Relaxed structures from a DFT study of the reaction Cl* + H* → HCl(g) (recombinative desorption) at the two atoms of one dimer (Si-Cl and Si-H) on otherwise clean Si(001)-2×1, strained by −1.5% in its plane

They can include metastable forms and reference structures, such as a clean host or a free molecule. Learned potentials proposed many of the starting structures, and made any amorphous part.

A slab (ClH33Si112), relaxed in r2SCAN+rVV10 with the first 64 atoms held:
146
Lattice="15.1441 0 0 0 15.1441 0 0 0 22.5" pbc="T T F"
H 1.893 0.771 6
H 5.679 0.771 6
H 9.465 0.771 6
H 13.251 0.771 6
H 1.893 3.015 6
H 5.679 3.015 6
H 9.465 3.015 6
H 13.251 3.015 6
H 1.893 4.557 6
H 5.679 4.557 6
H 9.465 4.557 6
H 13.251 4.557 6
H 1.893 6.801 6
H 5.679 6.801 6
H 9.465 6.801 6
H 13.251 6.801 6
H 1.893 8.343 6
H 5.679 8.343 6
H 9.465 8.343 6
H 13.251 8.343 6
H 1.893 10.587 6
H 5.679 10.587 6
H 9.465 10.587 6
H 13.251 10.587 6
H 1.893 12.129 6
H 5.679 12.129 6
H 9.465 12.129 6
H 13.251 12.129 6
H 1.893 14.373 6
H 5.679 14.373 6
H 9.465 14.373 6
H 13.251 14.373 6
Si 1.893 1.893 6.98
Si 5.679 1.893 6.98
Si 9.465 1.893 6.98
Si 13.251 1.893 6.98
Si 1.893 5.679 6.98
Si 5.679 5.679 6.98
Si 9.465 5.679 6.98
Si 13.251 5.679 6.98
Si 1.893 9.465 6.98
Si 5.679 9.465 6.98
Si 9.465 9.465 6.98
Si 13.251 9.465 6.98
Si 1.893 13.251 6.98
Si 5.679 13.251 6.98
Si 9.465 13.251 6.98
Si 13.251 13.251 6.98
Si 0 1.893 8.354
Si 3.786 1.893 8.354
Si 7.572 1.893 8.354
Si 11.358 1.893 8.354
Si 0 5.679 8.354
Si 3.786 5.679 8.354
Si 7.572 5.679 8.354
Si 11.358 5.679 8.354
Si 0 9.465 8.354
Si 3.786 9.465 8.354
Si 7.572 9.465 8.354
Si 11.358 9.465 8.354
Si 0 13.251 8.354
Si 3.786 13.251 8.354
Si 7.572 13.251 8.354
Si 11.358 13.251 8.354
Si 3.804 0 9.729
Si 7.507 0 9.726
Si 11.371 0 9.729
Si 15.08 0 9.725
Si 3.845 3.784 9.722
Si 7.557 3.785 9.727
Si 11.415 3.786 9.73
Si 15.123 3.786 9.726
Si 3.803 7.572 9.725
Si 7.514 7.572 9.72
Si 11.39 7.572 9.718
Si 15.083 7.572 9.725
Si 3.845 11.36 9.722
Si 7.557 11.359 9.727
Si 11.415 11.357 9.73
Si 15.123 11.358 9.726
Si 1.864 0 11.002
Si 9.432 0 11.009
Si 1.918 3.786 11
Si 9.487 3.792 11.017
Si 1.867 7.572 11.004
Si 9.45 7.572 10.981
Si 1.918 11.359 11
Si 9.488 11.353 11.018
Si 5.652 0 11.2
Si 13.221 0 11.194
Si 5.704 3.776 11.184
Si 13.278 3.788 11.195
Si 5.655 7.572 11.185
Si 13.23 7.572 11.197
Si 5.704 11.367 11.184
Si 13.278 11.356 11.196
Si 1.893 1.894 12.347
Si 1.895 5.678 12.347
Si 9.507 5.699 12.337
Si 9.507 9.446 12.336
Si 1.895 9.467 12.348
Si 1.894 13.251 12.346
Si 9.465 1.893 12.36
Si 9.465 13.252 12.361
Si 5.682 1.894 12.621
Si 13.253 1.892 12.613
Si 5.662 5.672 12.591
Si 13.249 5.677 12.617
Si 5.661 9.472 12.591
Si 13.249 9.467 12.618
Si 5.682 13.25 12.62
Si 13.254 13.251 12.613
Si 7.67 5.706 13.826
Si 7.67 9.437 13.825
Si 0.098 1.779 13.892
Si 7.668 1.772 13.911
Si 3.688 2.008 13.891
Si 11.267 1.998 13.897
Si 3.689 5.563 13.892
Si 11.255 5.621 13.888
Si 0.098 5.789 13.886
Si 0.098 9.351 13.888
Si 11.254 9.523 13.887
Si 3.689 9.584 13.892
Si 3.689 13.139 13.891
Si 11.268 13.146 13.898
Si 0.099 13.36 13.891
Si 7.667 13.372 13.912
Si 2.795 0.001 14.629
Si 10.371 0 14.644
Si 8.618 3.749 14.638
Si 0.991 3.785 14.63
Si 2.806 7.573 14.629
Si 0.992 11.355 14.63
Si 8.616 11.394 14.638
Si 8.343 7.572 15.078
Si 10.74 7.572 15.085
Si 8.154 0 15.41
Si 3.206 3.785 15.394
Si 10.822 3.804 15.366
Si 0.591 7.57 15.383
Si 10.82 11.339 15.365
Si 3.207 11.361 15.394
Si 0.582 15.142 15.389
H 11.223 7.573 16.496
Cl 7.505 7.572 16.979

A slab (ClH33Si112), relaxed in r2SCAN+rVV10 with the first 64 atoms held:
146
Lattice="15.1441 0 0 0 15.1441 0 0 0 22.5" pbc="T T F"
H 1.893 0.771 6
H 5.679 0.771 6
H 9.465 0.771 6
H 13.251 0.771 6
H 1.893 3.015 6
H 5.679 3.015 6
H 9.465 3.015 6
H 13.251 3.015 6
H 1.893 4.557 6
H 5.679 4.557 6
H 9.465 4.557 6
H 13.251 4.557 6
H 1.893 6.801 6
H 5.679 6.801 6
H 9.465 6.801 6
H 13.251 6.801 6
H 1.893 8.343 6
H 5.679 8.343 6
H 9.465 8.343 6
H 13.251 8.343 6
H 1.893 10.587 6
H 5.679 10.587 6
H 9.465 10.587 6
H 13.251 10.587 6
H 1.893 12.129 6
H 5.679 12.129 6
H 9.465 12.129 6
H 13.251 12.129 6
H 1.893 14.373 6
H 5.679 14.373 6
H 9.465 14.373 6
H 13.251 14.373 6
Si 1.893 1.893 6.98
Si 5.679 1.893 6.98
Si 9.465 1.893 6.98
Si 13.251 1.893 6.98
Si 1.893 5.679 6.98
Si 5.679 5.679 6.98
Si 9.465 5.679 6.98
Si 13.251 5.679 6.98
Si 1.893 9.465 6.98
Si 5.679 9.465 6.98
Si 9.465 9.465 6.98
Si 13.251 9.465 6.98
Si 1.893 13.251 6.98
Si 5.679 13.251 6.98
Si 9.465 13.251 6.98
Si 13.251 13.251 6.98
Si 0 1.893 8.354
Si 3.786 1.893 8.354
Si 7.572 1.893 8.354
Si 11.358 1.893 8.354
Si 0 5.679 8.354
Si 3.786 5.679 8.354
Si 7.572 5.679 8.354
Si 11.358 5.679 8.354
Si 0 9.465 8.354
Si 3.786 9.465 8.354
Si 7.572 9.465 8.354
Si 11.358 9.465 8.354
Si 0 13.251 8.354
Si 3.786 13.251 8.354
Si 7.572 13.251 8.354
Si 11.358 13.251 8.354
Si 3.85 0 9.726
Si 7.558 0 9.727
Si 11.422 0 9.726
Si 15.126 0 9.728
Si 3.807 3.785 9.725
Si 7.516 3.787 9.731
Si 11.373 3.785 9.727
Si 15.086 3.784 9.723
Si 3.847 7.572 9.726
Si 7.542 7.572 9.719
Si 11.417 7.572 9.721
Si 15.128 7.572 9.726
Si 3.807 11.359 9.724
Si 7.516 11.358 9.731
Si 11.374 11.359 9.726
Si 15.086 11.36 9.723
Si 1.921 -0.001 11.003
Si 9.496 -0.001 11.006
Si 1.869 3.786 11.001
Si 9.444 3.789 11.019
Si 1.92 7.572 11.005
Si 9.482 7.571 10.983
Si 1.869 11.359 11.001
Si 9.445 11.351 11.018
Si 5.71 0.001 11.195
Si 13.279 0 11.199
Si 5.651 3.787 11.194
Si 13.225 3.778 11.185
Si 5.702 7.572 11.197
Si 13.276 7.573 11.187
Si 5.651 11.358 11.194
Si 13.225 11.367 11.185
Si 1.892 1.893 12.347
Si 1.895 5.677 12.349
Si 9.436 5.696 12.339
Si 9.436 9.445 12.34
Si 1.896 9.467 12.349
Si 1.894 13.25 12.349
Si 9.466 1.889 12.36
Si 9.467 13.251 12.358
Si 5.678 1.893 12.614
Si 13.248 1.894 12.619
Si 5.68 5.676 12.615
Si 13.268 5.672 12.595
Si 5.68 9.469 12.613
Si 13.267 9.473 12.595
Si 5.678 13.253 12.613
Si 13.249 13.251 12.62
Si 11.265 5.716 13.841
Si 11.263 9.433 13.841
Si 3.687 1.784 13.89
Si 11.262 1.772 13.91
Si 0.097 2.005 13.891
Si 7.664 2.003 13.9
Si 0.1 5.56 13.89
Si 7.677 5.607 13.878
Si 3.691 5.793 13.892
Si 3.692 9.357 13.891
Si 7.677 9.538 13.878
Si 0.099 9.583 13.89
Si 0.098 13.135 13.892
Si 7.666 13.145 13.896
Si 3.689 13.366 13.893
Si 11.261 13.375 13.909
Si 8.561 0.002 14.644
Si 2.793 3.791 14.63
Si 10.317 3.753 14.639
Si 0.987 7.572 14.622
Si 2.797 11.36 14.633
Si 10.316 11.396 14.64
Si 0.989 15.142 14.632
Si 8.201 7.573 15.046
Si 10.603 7.574 15.111
Si 3.205 0.003 15.392
Si 10.778 0.002 15.412
Si 0.578 3.783 15.396
Si 8.115 3.806 15.374
Si 3.198 7.575 15.387
Si 8.112 11.342 15.372
Si 0.58 11.358 15.398
H 11.155 7.573 16.494
Cl 7.431 7.573 16.976

A slab (ClH33Si112), relaxed in r2SCAN+rVV10 with the first 64 atoms held:
146
Lattice="15.1441 0 0 0 15.1441 0 0 0 25" pbc="T T F"
H 1.893 0.771 6
H 5.679 0.771 6
H 9.465 0.771 6
H 13.251 0.771 6
H 1.893 3.015 6
H 5.679 3.015 6
H 9.465 3.015 6
H 13.251 3.015 6
H 1.893 4.557 6
H 5.679 4.557 6
H 9.465 4.557 6
H 13.251 4.557 6
H 1.893 6.801 6
H 5.679 6.801 6
H 9.465 6.801 6
H 13.251 6.801 6
H 1.893 8.343 6
H 5.679 8.343 6
H 9.465 8.343 6
H 13.251 8.343 6
H 1.893 10.587 6
H 5.679 10.587 6
H 9.465 10.587 6
H 13.251 10.587 6
H 1.893 12.129 6
H 5.679 12.129 6
H 9.465 12.129 6
H 13.251 12.129 6
H 1.893 14.373 6
H 5.679 14.373 6
H 9.465 14.373 6
H 13.251 14.373 6
Si 1.893 1.893 6.98
Si 5.679 1.893 6.98
Si 9.465 1.893 6.98
Si 13.251 1.893 6.98
Si 1.893 5.679 6.98
Si 5.679 5.679 6.98
Si 9.465 5.679 6.98
Si 13.251 5.679 6.98
Si 1.893 9.465 6.98
Si 5.679 9.465 6.98
Si 9.465 9.465 6.98
Si 13.251 9.465 6.98
Si 1.893 13.251 6.98
Si 5.679 13.251 6.98
Si 9.465 13.251 6.98
Si 13.251 13.251 6.98
Si 0 1.893 8.354
Si 3.786 1.893 8.354
Si 7.572 1.893 8.354
Si 11.358 1.893 8.354
Si 0 5.679 8.354
Si 3.786 5.679 8.354
Si 7.572 5.679 8.354
Si 11.358 5.679 8.354
Si 0 9.465 8.354
Si 3.786 9.465 8.354
Si 7.572 9.465 8.354
Si 11.358 9.465 8.354
Si 0 13.251 8.354
Si 3.786 13.251 8.354
Si 7.572 13.251 8.354
Si 11.358 13.251 8.354
Si 3.851 0 9.726
Si 7.558 0 9.728
Si 11.423 0 9.726
Si 15.126 0 9.728
Si 3.806 3.785 9.725
Si 7.515 3.787 9.731
Si 11.373 3.785 9.727
Si 15.084 3.784 9.723
Si 3.848 7.572 9.725
Si 7.542 7.572 9.719
Si 11.417 7.572 9.721
Si 15.128 7.572 9.726
Si 3.806 11.359 9.725
Si 7.515 11.357 9.731
Si 11.373 11.359 9.726
Si 15.085 11.36 9.723
Si 1.921 0.001 11.002
Si 9.497 -0.001 11.006
Si 1.867 3.786 11
Si 9.443 3.789 11.018
Si 1.921 7.573 11.004
Si 9.482 7.571 10.983
Si 1.868 11.359 11.001
Si 9.444 11.351 11.017
Si 5.709 0 11.195
Si 13.278 0 11.199
Si 5.65 3.787 11.194
Si 13.225 3.778 11.186
Si 5.701 7.573 11.197
Si 13.276 7.572 11.187
Si 5.651 11.358 11.194
Si 13.225 11.367 11.185
Si 1.892 1.894 12.346
Si 1.894 5.678 12.348
Si 9.433 5.696 12.339
Si 9.434 9.446 12.34
Si 1.895 9.467 12.348
Si 1.893 13.251 12.347
Si 9.466 1.889 12.36
Si 9.466 13.251 12.356
Si 5.677 1.893 12.613
Si 13.248 1.894 12.62
Si 5.679 5.676 12.614
Si 13.266 5.672 12.596
Si 5.679 9.469 12.614
Si 13.266 9.472 12.595
Si 5.677 13.252 12.614
Si 13.248 13.251 12.62
Si 11.262 5.715 13.841
Si 11.263 9.431 13.84
Si 3.687 1.783 13.89
Si 11.261 1.772 13.91
Si 0.098 2.005 13.891
Si 7.663 2.002 13.898
Si 0.099 5.56 13.89
Si 7.675 5.61 13.878
Si 3.69 5.793 13.891
Si 3.691 9.355 13.891
Si 7.675 9.537 13.878
Si 0.099 9.581 13.89
Si 0.097 13.136 13.891
Si 7.665 13.144 13.895
Si 3.688 13.364 13.892
Si 11.26 13.374 13.908
Si 8.56 0.002 14.642
Si 2.795 3.789 14.631
Si 10.316 3.752 14.639
Si 0.987 7.571 14.622
Si 2.797 11.358 14.633
Si 10.317 11.394 14.637
Si 0.991 15.143 14.628
Si 8.2 7.574 15.047
Si 10.602 7.573 15.11
Si 3.204 0.002 15.389
Si 10.776 0.001 15.41
Si 0.58 3.783 15.394
Si 8.112 3.805 15.369
Si 3.197 7.573 15.387
Si 8.113 11.342 15.37
Si 0.58 11.359 15.393
H 11.158 7.573 16.492
Cl 7.432 7.573 16.977

A slab (H32Si112), relaxed in r2SCAN+rVV10 with the first 64 atoms held:
144
Lattice="15.1441 0 0 0 15.1441 0 0 0 25" pbc="T T F"
H 1.893 0.771 6
H 5.679 0.771 6
H 9.465 0.771 6
H 13.251 0.771 6
H 1.893 3.015 6
H 5.679 3.015 6
H 9.465 3.015 6
H 13.251 3.015 6
H 1.893 4.557 6
H 5.679 4.557 6
H 9.465 4.557 6
H 13.251 4.557 6
H 1.893 6.801 6
H 5.679 6.801 6
H 9.465 6.801 6
H 13.251 6.801 6
H 1.893 8.343 6
H 5.679 8.343 6
H 9.465 8.343 6
H 13.251 8.343 6
H 1.893 10.587 6
H 5.679 10.587 6
H 9.465 10.587 6
H 13.251 10.587 6
H 1.893 12.129 6
H 5.679 12.129 6
H 9.465 12.129 6
H 13.251 12.129 6
H 1.893 14.373 6
H 5.679 14.373 6
H 9.465 14.373 6
H 13.251 14.373 6
Si 1.893 1.893 6.98
Si 5.679 1.893 6.98
Si 9.465 1.893 6.98
Si 13.251 1.893 6.98
Si 1.893 5.679 6.98
Si 5.679 5.679 6.98
Si 9.465 5.679 6.98
Si 13.251 5.679 6.98
Si 1.893 9.465 6.98
Si 5.679 9.465 6.98
Si 9.465 9.465 6.98
Si 13.251 9.465 6.98
Si 1.893 13.251 6.98
Si 5.679 13.251 6.98
Si 9.465 13.251 6.98
Si 13.251 13.251 6.98
Si 0 1.893 8.354
Si 3.786 1.893 8.354
Si 7.572 1.893 8.354
Si 11.358 1.893 8.354
Si 0 5.679 8.354
Si 3.786 5.679 8.354
Si 7.572 5.679 8.354
Si 11.358 5.679 8.354
Si 0 9.465 8.354
Si 3.786 9.465 8.354
Si 7.572 9.465 8.354
Si 11.358 9.465 8.354
Si 0 13.251 8.354
Si 3.786 13.251 8.354
Si 7.572 13.251 8.354
Si 11.358 13.251 8.354
Si 3.851 0 9.725
Si 7.556 0 9.726
Si 11.423 0 9.725
Si 15.128 0 9.726
Si 3.803 3.786 9.725
Si 7.508 3.786 9.725
Si 11.375 3.786 9.726
Si 15.08 3.786 9.725
Si 3.851 7.572 9.725
Si 7.555 7.572 9.726
Si 11.423 7.572 9.725
Si 15.128 7.572 9.726
Si 3.802 11.358 9.726
Si 7.507 11.358 9.725
Si 11.375 11.358 9.726
Si 15.079 11.358 9.725
Si 1.922 0.001 11.002
Si 9.494 -0.001 11.002
Si 1.864 3.787 11.001
Si 9.436 3.784 11.002
Si 1.922 7.573 11.002
Si 9.494 7.571 11.002
Si 1.864 11.359 11.001
Si 9.436 11.357 11.001
Si 5.709 0 11.194
Si 13.281 0 11.194
Si 5.649 3.786 11.194
Si 13.221 3.786 11.194
Si 5.709 7.572 11.194
Si 13.281 7.572 11.194
Si 5.649 11.358 11.194
Si 13.221 11.358 11.194
Si 1.893 1.894 12.347
Si 9.465 1.892 12.348
Si 1.893 5.68 12.347
Si 9.465 5.678 12.347
Si 1.893 9.466 12.348
Si 9.465 9.464 12.347
Si 9.465 13.25 12.347
Si 1.893 13.252 12.347
Si 5.679 1.893 12.613
Si 13.251 1.893 12.613
Si 5.679 5.679 12.614
Si 13.251 5.679 12.613
Si 5.679 9.465 12.613
Si 13.251 9.465 12.613
Si 5.679 13.251 12.614
Si 13.251 13.251 12.614
Si 3.69 1.781 13.89
Si 11.262 1.782 13.89
Si 0.097 2.005 13.89
Si 7.668 2.006 13.891
Si 0.097 5.564 13.89
Si 7.669 5.566 13.89
Si 3.689 5.792 13.89
Si 11.261 5.794 13.89
Si 3.69 9.353 13.891
Si 11.261 9.354 13.89
Si 0.096 9.577 13.891
Si 7.668 9.578 13.891
Si 0.096 13.136 13.891
Si 7.669 13.138 13.889
Si 3.689 13.365 13.89
Si 11.261 13.366 13.89
Si 8.56 0.001 14.629
Si 2.796 3.786 14.629
Si 10.371 3.788 14.631
Si 0.987 7.57 14.629
Si 8.56 7.572 14.63
Si 2.797 11.359 14.63
Si 10.369 11.36 14.628
Si 0.988 15.142 14.629
Si 3.203 0.001 15.389
Si 10.775 0.001 15.389
Si 0.581 3.784 15.391
Si 8.155 3.787 15.39
Si 3.202 7.572 15.389
Si 10.776 7.574 15.39
Si 0.582 11.357 15.391
Si 8.154 11.359 15.39

A slab (H32Si112), relaxed in r2SCAN+rVV10 with the first 64 atoms held:
144
Lattice="15.1441 0 0 0 15.1441 0 0 0 25" pbc="T T F"
H 1.893 0.771 6
H 5.679 0.771 6
H 9.465 0.771 6
H 13.251 0.771 6
H 1.893 3.015 6
H 5.679 3.015 6
H 9.465 3.015 6
H 13.251 3.015 6
H 1.893 4.557 6
H 5.679 4.557 6
H 9.465 4.557 6
H 13.251 4.557 6
H 1.893 6.801 6
H 5.679 6.801 6
H 9.465 6.801 6
H 13.251 6.801 6
H 1.893 8.343 6
H 5.679 8.343 6
H 9.465 8.343 6
H 13.251 8.343 6
H 1.893 10.587 6
H 5.679 10.587 6
H 9.465 10.587 6
H 13.251 10.587 6
H 1.893 12.129 6
H 5.679 12.129 6
H 9.465 12.129 6
H 13.251 12.129 6
H 1.893 14.373 6
H 5.679 14.373 6
H 9.465 14.373 6
H 13.251 14.373 6
Si 1.893 1.893 6.98
Si 5.679 1.893 6.98
Si 9.465 1.893 6.98
Si 13.251 1.893 6.98
Si 1.893 5.679 6.98
Si 5.679 5.679 6.98
Si 9.465 5.679 6.98
Si 13.251 5.679 6.98
Si 1.893 9.465 6.98
Si 5.679 9.465 6.98
Si 9.465 9.465 6.98
Si 13.251 9.465 6.98
Si 1.893 13.251 6.98
Si 5.679 13.251 6.98
Si 9.465 13.251 6.98
Si 13.251 13.251 6.98
Si 0 1.893 8.354
Si 3.786 1.893 8.354
Si 7.572 1.893 8.354
Si 11.358 1.893 8.354
Si 0 5.679 8.354
Si 3.786 5.679 8.354
Si 7.572 5.679 8.354
Si 11.358 5.679 8.354
Si 0 9.465 8.354
Si 3.786 9.465 8.354
Si 7.572 9.465 8.354
Si 11.358 9.465 8.354
Si 0 13.251 8.354
Si 3.786 13.251 8.354
Si 7.572 13.251 8.354
Si 11.358 13.251 8.354
Si 3.803 0 9.726
Si 7.507 0 9.725
Si 11.375 0 9.725
Si 15.079 0 9.725
Si 3.85 3.786 9.725
Si 7.556 3.786 9.726
Si 11.423 3.786 9.725
Si 15.128 3.786 9.725
Si 3.803 7.572 9.726
Si 7.508 7.572 9.725
Si 11.375 7.572 9.726
Si 15.08 7.572 9.725
Si 3.851 11.358 9.725
Si 7.556 11.358 9.726
Si 11.423 11.358 9.725
Si 15.127 11.358 9.726
Si 1.864 0.001 11.002
Si 1.922 3.788 11.002
Si 9.494 3.786 11.002
Si 1.864 7.573 11.002
Si 9.436 7.571 11.002
Si 1.922 11.36 11.001
Si 9.494 11.358 11.002
Si 9.436 15.143 11.001
Si 5.649 0 11.194
Si 13.221 0 11.194
Si 5.709 3.786 11.194
Si 13.281 3.786 11.194
Si 5.649 7.572 11.194
Si 13.221 7.572 11.194
Si 5.709 11.358 11.194
Si 13.281 11.358 11.194
Si 1.892 1.894 12.346
Si 9.465 1.892 12.345
Si 1.893 5.68 12.348
Si 9.465 5.678 12.349
Si 1.893 9.466 12.346
Si 9.465 9.464 12.347
Si 1.893 13.252 12.348
Si 9.464 13.25 12.348
Si 5.679 1.893 12.613
Si 13.251 1.893 12.613
Si 5.679 5.679 12.613
Si 13.251 5.679 12.613
Si 5.679 9.465 12.613
Si 13.251 9.465 12.614
Si 5.679 13.251 12.613
Si 13.251 13.251 12.613
Si 0.097 1.78 13.89
Si 7.669 1.781 13.888
Si 3.688 2.006 13.889
Si 11.261 2.006 13.889
Si 3.69 5.565 13.891
Si 11.262 5.566 13.891
Si 0.096 5.791 13.891
Si 7.668 5.793 13.892
Si 0.097 9.352 13.89
Si 7.669 9.353 13.89
Si 3.689 9.577 13.889
Si 11.261 9.578 13.89
Si 3.69 13.137 13.892
Si 11.262 13.138 13.891
Si 0.096 13.363 13.891
Si 7.668 13.365 13.892
Si 2.798 -0.001 14.629
Si 10.368 0 14.628
Si 0.987 3.785 14.631
Si 8.56 3.787 14.629
Si 2.799 7.571 14.63
Si 10.369 7.572 14.63
Si 0.989 11.357 14.63
Si 8.56 11.359 14.63
Si 0.583 0 15.389
Si 8.154 0.002 15.39
Si 3.203 3.785 15.39
Si 10.775 3.785 15.389
Si 0.584 7.572 15.389
Si 8.153 7.574 15.391
Si 3.204 11.357 15.39
Si 10.775 11.358 15.389
